Relaxed surfaces of Zr11Rh4B25 (P-3m1)

Miller indices refer to the conventional cell with roughly a = 3.2 Å, c = 47.7 Å. A slab's termination, or an adsorbate's site, needn't be the most stable one. Unless it was free, the lattice is the bulk crystal's, which may come from another functional.

A (0001) slab (25 B, 4 Rh and 11 Zr atoms), relaxed in r2SCAN with the first 33 atoms held:
40
Lattice="3.1741 0 0 -1.587 2.7488 0 0 0 60.6391" pbc="T T F"
Rh 0 0 11.652
B 1.587 0.916 12.862
B 0 1.833 12.898
Zr 0 0 14.637
B 1.587 0.916 16.427
B 0 1.833 16.433
Zr 0 0 18.211
B 1.587 0.916 19.98
B 0 1.833 19.982
Zr 0 0 21.752
B 1.587 0.916 23.527
B 0 1.833 23.528
Zr 0 0 25.303
B 1.587 0.916 27.075
B 0 1.833 27.076
Zr 0 0 28.848
B 1.587 0.916 30.622
B 0 1.833 30.621
Zr 0 0 32.396
B 1.587 0.916 34.17
B 0 1.833 34.17
Zr 0 0 35.944
B 1.587 0.916 37.716
B 0 1.833 37.716
Zr 0 0 39.488
B 1.587 0.916 41.263
B 0 1.833 41.264
Zr 0 0 43.039
B 1.587 0.916 44.81
B 0 1.833 44.812
Zr 0 0 46.58
B 1.587 0.916 48.359
B 0 1.833 48.365
Rh 0 1.833 7.522
B 0 0 8.513
Rh 1.587 0.916 9.567
Zr 0 0 50.129
B 1.587 0.916 51.968
B 0 1.833 51.969
Rh 0 0 53.091
